Relaxed surfaces of BaPb3O4 (P-62c)

Miller indices refer to the conventional cell with roughly a = 7.8 Å, c = 6.3 Å. A slab's termination, or an adsorbate's site, needn't be the most stable one. Unless it was free, the lattice is the bulk crystal's, which may come from another functional.

A (10-10) slab (4 Ba, 16 O and 12 Pb atoms), relaxed in r2SCAN+rVV10 with the first 11 atoms held:
32
Lattice="6.1975 0 0 0 7.7681 0 0 0 29.2417" pbc="T T F"
O 0 6.235 13.11
O 3.099 6.235 13.11
O 1.549 3.884 13.523
Ba 4.648 3.884 13.523
Pb 4.648 7.761 13.476
Pb 1.549 1.986 14.627
Pb 1.549 5.79 14.614
O 0 3.066 15.765
O 3.099 3.066 15.765
Pb 4.648 1.986 16.903
Pb 4.648 5.79 16.916
Pb 1.549 5.921 8.066
O 0.105 6.937 9.184
O 2.994 6.937 9.184
Pb 4.648 1.908 10.161
Pb 4.648 5.93 10.192
Ba 1.549 0.037 11.331
O 4.648 0.032 11.299
Pb 1.549 3.871 11.344
O 3.102 2.38 11.669
O 6.194 2.38 11.669
Ba 1.549 3.918 18.02
O 4.648 3.878 18.016
Pb 1.549 0.02 18.295
O 3.133 6.262 18.415
O 6.163 6.262 18.415
O 3.118 2.282 19.859
O 6.178 2.282 19.859
Ba 4.648 7.66 20.096
Pb 4.648 3.803 20.197
O 1.549 7.648 20.482
Pb 1.549 1.831 21.344

A (10-10) slab (4 Ba, 16 O and 12 Pb atoms), relaxed in r2SCAN+rVV10 with the first 12 atoms held:
32
Lattice="6.1975 0 0 0 7.7681 0 0 0 29.2548" pbc="T T F"
Pb 4.648 3.877 12.339
O 1.549 0 12.385
Ba 4.648 0 12.385
Pb 1.549 1.906 13.476
Pb 1.549 5.87 13.49
O 0 6.95 14.627
O 3.099 6.95 14.627
Pb 4.648 1.906 15.778
Pb 4.648 5.87 15.765
Ba 1.549 0 16.87
O 4.648 0 16.87
Pb 1.549 3.877 16.916
O 2.776 3.466 8.421
Pb 4.445 5.721 8.999
Pb 4.099 2.1 9.147
O 4.969 3.863 10.129
Pb 1.463 0.002 10.199
Ba 1.382 4.045 10.338
O 6.032 6.397 10.523
O 2.984 6.196 10.555
O 3.063 2.42 11.873
O 6.102 2.286 12.149
O 3.003 2.286 17.105
O 6.162 2.42 17.382
O 6.082 6.196 18.7
O 2.933 6.397 18.732
Ba 4.481 4.045 18.917
Pb 4.561 0.002 19.056
O 1.87 3.863 19.125
Pb 1.001 2.1 20.108
Pb 1.346 5.721 20.255
O 5.875 3.466 20.833

A (11-20) slab (6 Ba, 24 O and 18 Pb atoms), relaxed in r2SCAN+rVV10 with the first 16 atoms held:
48
Lattice="6.1975 0 0 0 13.4548 0 0 0 25.5465" pbc="T T F"
Pb 1.549 2.289 11.792
O 1.549 4.485 11.784
Ba 4.648 4.485 11.784
Ba 1.549 8.97 11.784
O 4.648 8.97 11.784
Pb 4.648 11.166 11.792
O 0 6.727 12.602
O 3.099 6.727 12.602
O 0 2.655 13.317
O 3.099 2.655 13.317
O 0 10.799 13.317
O 3.099 10.799 13.317
Pb 1.549 5.59 13.682
Pb 4.648 7.865 13.682
Pb 4.648 1.151 13.762
Pb 1.549 12.304 13.762
O 4.648 2.143 7.722
O 1.549 11.312 7.722
Pb 4.648 4.279 7.868
Pb 1.549 9.176 7.868
Ba 1.549 1.922 8.074
Ba 4.648 11.533 8.074
O 0 0 8.964
O 3.099 0 8.964
O 0.022 3.958 9.388
O 3.077 3.958 9.388
O 3.12 9.497 9.388
O 6.176 9.497 9.388
Pb 4.648 1.342 9.773
Pb 1.549 5.465 9.831
Pb 4.648 7.99 9.831
Pb 1.549 12.113 9.773
Ba 1.549 2.149 15.677
O 4.648 2.21 15.674
Pb 4.648 4.376 15.691
Pb 1.549 9.078 15.691
O 1.549 11.244 15.674
Ba 4.648 11.305 15.677
O 0 0 16.608
O 3.099 0 16.608
O 0.107 4.025 17.064
O 2.992 4.025 17.064
O 3.205 9.43 17.064
O 6.091 9.43 17.064
Pb 4.648 1.186 17.63
Pb 1.549 12.269 17.63
Pb 1.549 5.414 17.65
Pb 4.648 8.041 17.65

A (21-30) slab (10 Ba, 40 O and 30 Pb atoms), relaxed in r2SCAN+rVV10 with the first 34 atoms held:
80
Lattice="6.1975 0 0 0 20.5525 0 0 0 29.7988" pbc="T T F"
Pb 1.549 16.929 12.12
Pb 1.549 6.584 12.163
Pb 4.648 2.21 12.923
Pb 4.648 12.434 12.985
Ba 1.549 10.276 13.393
O 4.648 10.276 13.393
Pb 1.549 20.528 13.353
O 0 17.578 13.549
O 3.099 17.578 13.549
O 1.549 5.872 14.241
Ba 4.648 5.872 14.241
Pb 4.648 16.184 14.271
O 0 8.229 14.62
O 3.099 8.229 14.62
O 0 12.362 14.553
O 3.099 12.362 14.553
Pb 1.549 3.717 14.663
Pb 1.549 13.924 14.706
Pb 4.648 9.55 15.466
Pb 4.648 19.774 15.528
Pb 1.549 7.316 15.896
Ba 1.549 17.616 15.936
O 4.648 17.616 15.936
O 0 4.365 16.092
O 3.099 4.365 16.092
Pb 4.648 2.972 16.813
O 1.549 13.212 16.783
Ba 4.648 13.212 16.783
O 0 19.703 17.096
O 3.099 19.703 17.096
Pb 1.549 0.712 17.248
Pb 1.549 11.057 17.206
O 0 15.569 17.163
O 3.099 15.569 17.163
Pb 4.648 18.121 7.88
O 4.648 16.004 8.157
Ba 1.549 15.848 8.544
O 1.549 11.834 8.961
Ba 4.648 12.111 9.267
O 0.018 18.116 9.435
O 3.081 18.116 9.435
Pb 1.549 9.761 9.504
Pb 1.549 19.665 9.576
O 0 14.159 9.799
O 3.099 14.159 9.799
Pb 4.648 15.632 10.332
Pb 4.648 4.98 10.475
O 4.648 2.881 10.818
Pb 1.549 12.984 10.84
O 3.12 10.366 10.937
O 6.176 10.366 10.937
Ba 1.549 2.824 11.058
Pb 4.648 8.962 11.647
O 1.549 19.086 11.677
Ba 4.648 19.123 11.715
O 0.033 5.014 12.003
O 3.066 5.014 12.003
O 0.019 0.903 12.144
O 3.08 0.903 12.144
Pb 4.648 16.874 17.976
Pb 4.648 6.499 18.077
Pb 1.549 14.653 18.437
Ba 1.549 4.309 18.519
O 4.648 4.377 18.488
O 3.205 11.647 18.495
O 6.092 11.647 18.495
O 1.549 0.053 19.32
Ba 4.648 0.101 19.322
O 0.104 6.434 19.496
O 2.994 6.434 19.496
Pb 4.648 10.519 19.496
Pb 1.549 7.926 19.689
Pb 1.549 18.468 19.707
O 0.001 2.396 19.838
O 3.098 2.396 19.838
Pb 4.648 3.751 20.613
O 3.205 19.06 20.999
O 6.091 19.06 20.999
Pb 1.549 1.407 21.058
Pb 4.648 17.725 21.707

A (10-12) slab (8 Ba, 32 O and 24 Pb atoms), relaxed in r2SCAN+rVV10 with the first 24 atoms held:
64
Lattice="7.7681 0 0 0 14.8135 0 0 0 26.4655" pbc="T T F"
Ba 0 7.315 11.356
Pb 3.892 7.273 11.376
O 3.884 14.721 11.356
O 4.702 2.593 11.825
O 0.818 10 11.825
O 3.884 5.278 12.295
Ba 0 12.685 12.295
Pb 3.892 12.727 12.275
Pb 1.978 4.286 12.751
Pb 5.782 4.275 12.757
O 1.533 0.181 12.936
O 5.417 7.588 12.936
O 1.533 6.301 13.529
O 5.417 13.708 13.529
Pb 1.898 9.614 13.709
Pb 5.862 9.602 13.714
Pb 0.008 1.162 14.19
Ba 3.884 1.204 14.171
O 0 8.611 14.171
O 4.702 3.889 14.64
O 0.818 11.296 14.64
Pb 0.008 6.616 15.09
Ba 3.884 6.574 15.109
O 0 13.981 15.109
Pb 1.63 6.856 7.394
O 7.46 5.87 7.729
O 2.315 4.921 8.089
Pb 0.211 13.323 8.142
Pb 6.18 7.564 8.177
O 5.817 13.195 8.421
Ba 3.695 14.391 8.411
O 4.661 1.643 9.032
Pb 0.483 4.122 8.982
O 0.507 8.249 9.003
O 0.049 11.382 9.143
Pb 5.628 11.131 9.215
Ba 4.174 4.093 9.567
Pb 1.651 10.07 9.766
O 5.512 6.539 9.996
O 1.324 13.938 9.951
Pb 5.757 0.989 10.796
O 1.256 5.057 10.784
Pb 1.933 0.981 10.988
O 5.563 11.974 11.157
O 1.679 1.915 15.309
Pb 5.817 12.908 15.478
O 5.14 8.832 15.681
Pb 1.873 12.9 15.669
O 1.628 7.35 16.47
O 5.208 14.764 16.514
Pb 5.535 3.819 16.699
Ba 0.29 9.796 16.898
O 3.933 2.507 17.323
Pb 1.744 2.758 17.251
O 0.777 12.245 17.433
O 4.391 5.64 17.462
Pb 4.367 9.767 17.484
O 1.933 0.694 18.044
Ba 7.579 14.311 18.055
Pb 4.095 0.566 18.324
Pb 2.296 6.325 18.289
O 6.199 8.967 18.376
O 3.576 8.019 18.736
Pb 5.514 7.033 19.071

A (21-30) slab (10 Ba, 40 O and 30 Pb atoms), relaxed in r2SCAN+rVV10 with the first 48 atoms held:
80
Lattice="6.1975 0 0 0 20.5525 0 0 0 32.289" pbc="T T F"
Pb 4.648 2.972 12.593
O 1.549 13.212 12.563
Ba 4.648 13.212 12.563
O 0 15.569 12.942
O 3.099 15.569 12.942
O 0 19.703 12.875
O 3.099 19.703 12.875
Pb 1.549 0.712 13.028
Pb 1.549 11.057 12.985
Pb 4.648 16.89 13.788
Pb 4.648 6.562 13.85
Pb 1.549 14.656 14.218
Ba 1.549 4.404 14.258
O 4.648 4.404 14.258
O 0 11.706 14.414
O 3.099 11.706 14.414
O 1.549 0 15.106
Ba 4.648 0 15.106
Pb 4.648 10.312 15.136
O 0 6.49 15.418
O 3.099 6.49 15.418
O 0 2.357 15.485
O 3.099 2.357 15.485
Pb 1.549 18.397 15.528
Pb 1.549 8.052 15.571
Pb 4.648 3.678 16.331
Pb 4.648 13.902 16.393
Pb 1.549 1.443 16.761
Ba 1.549 11.744 16.801
O 4.648 11.744 16.801
O 0 19.046 16.957
O 3.099 19.046 16.957
O 1.549 7.34 17.648
Ba 4.648 7.34 17.648
Pb 4.648 17.652 17.678
O 0 9.697 18.028
O 3.099 9.697 18.028
O 0 13.83 17.961
O 3.099 13.83 17.961
Pb 1.549 5.185 18.071
Pb 1.549 15.392 18.113
Pb 4.648 0.69 18.936
Pb 4.648 11.018 18.874
Pb 1.549 8.784 19.304
Ba 1.549 19.084 19.344
O 4.648 19.084 19.344
O 0 5.833 19.5
O 3.099 5.833 19.5
Pb 1.549 17.463 7.931
O 0.113 17.389 9.425
O 2.986 17.389 9.425
Pb 4.648 16.154 10.103
Pb 1.549 3.613 10.566
Pb 4.648 19.761 11.313
O 4.648 17.609 11.712
Ba 1.549 17.535 11.777
O 0.106 4.231 11.942
O 2.993 4.231 11.942
Ba 4.648 14.707 19.964
Pb 4.648 4.426 20.159
O 1.549 14.611 20.192
O 3.138 0.616 20.504
O 6.159 0.616 20.504
O 3.125 17.018 20.53
O 6.171 17.018 20.53
Pb 1.549 2.073 20.924
Pb 4.648 18.334 21.382
Pb 4.648 7.869 21.498
Pb 1.549 16.059 21.734
Ba 1.549 5.686 21.901
O 4.648 5.733 21.902
Ba 4.648 1.381 22.585
O 1.549 1.18 22.918
O 0.113 7.777 22.908
O 2.986 7.777 22.908
O 3.117 3.645 23.168
O 6.179 3.645 23.168
Pb 1.549 9.269 23.155
Pb 4.648 5.007 23.979
Pb 1.549 2.713 24.407

A (10-10) slab (6 Ba, 24 O and 18 Pb atoms), relaxed in r2SCAN+rVV10 with the first 18 atoms held:
48
Lattice="6.1975 0 0 0 7.7681 0 0 0 35.9691" pbc="T T F"
Pb 1.549 1.986 14.627
Pb 1.549 5.79 14.614
O 0 3.066 15.765
O 3.099 3.066 15.765
Pb 4.648 1.986 16.903
Pb 4.648 5.79 16.916
Ba 1.549 3.884 18.008
O 4.648 3.884 18.008
Pb 1.549 7.761 18.054
O 0 6.235 18.421
O 3.099 6.235 18.421
O 0 2.351 19.837
O 3.099 2.351 19.837
Pb 4.648 3.877 20.204
O 1.549 0 20.25
Ba 4.648 0 20.25
Pb 1.549 1.906 21.342
Pb 1.549 5.87 21.355
Pb 1.549 5.904 8.076
O 0.106 6.929 9.186
O 2.993 6.929 9.186
Pb 4.648 1.888 10.153
Pb 4.648 5.919 10.187
Ba 1.549 0.031 11.339
O 4.648 0.015 11.299
Pb 1.549 3.859 11.34
O 0 2.368 11.656
O 3.099 2.368 11.656
O 3.106 6.238 13.146
O 6.19 6.238 13.146
O 1.549 3.884 13.519
Ba 4.648 3.873 13.514
Pb 4.648 7.75 13.48
O 0.003 6.914 22.506
O 3.096 6.914 22.506
Pb 4.648 1.785 23.588
Pb 4.648 5.828 23.604
Ba 1.549 7.747 24.762
O 4.648 7.688 24.756
Pb 1.549 3.839 24.968
O 3.132 2.31 25.074
O 6.164 2.31 25.074
O 3.118 6.079 26.584
O 6.178 6.079 26.584
Ba 4.648 3.683 26.764
Pb 4.648 7.589 26.935
O 1.549 3.663 27.155
Pb 1.549 5.594 28.06
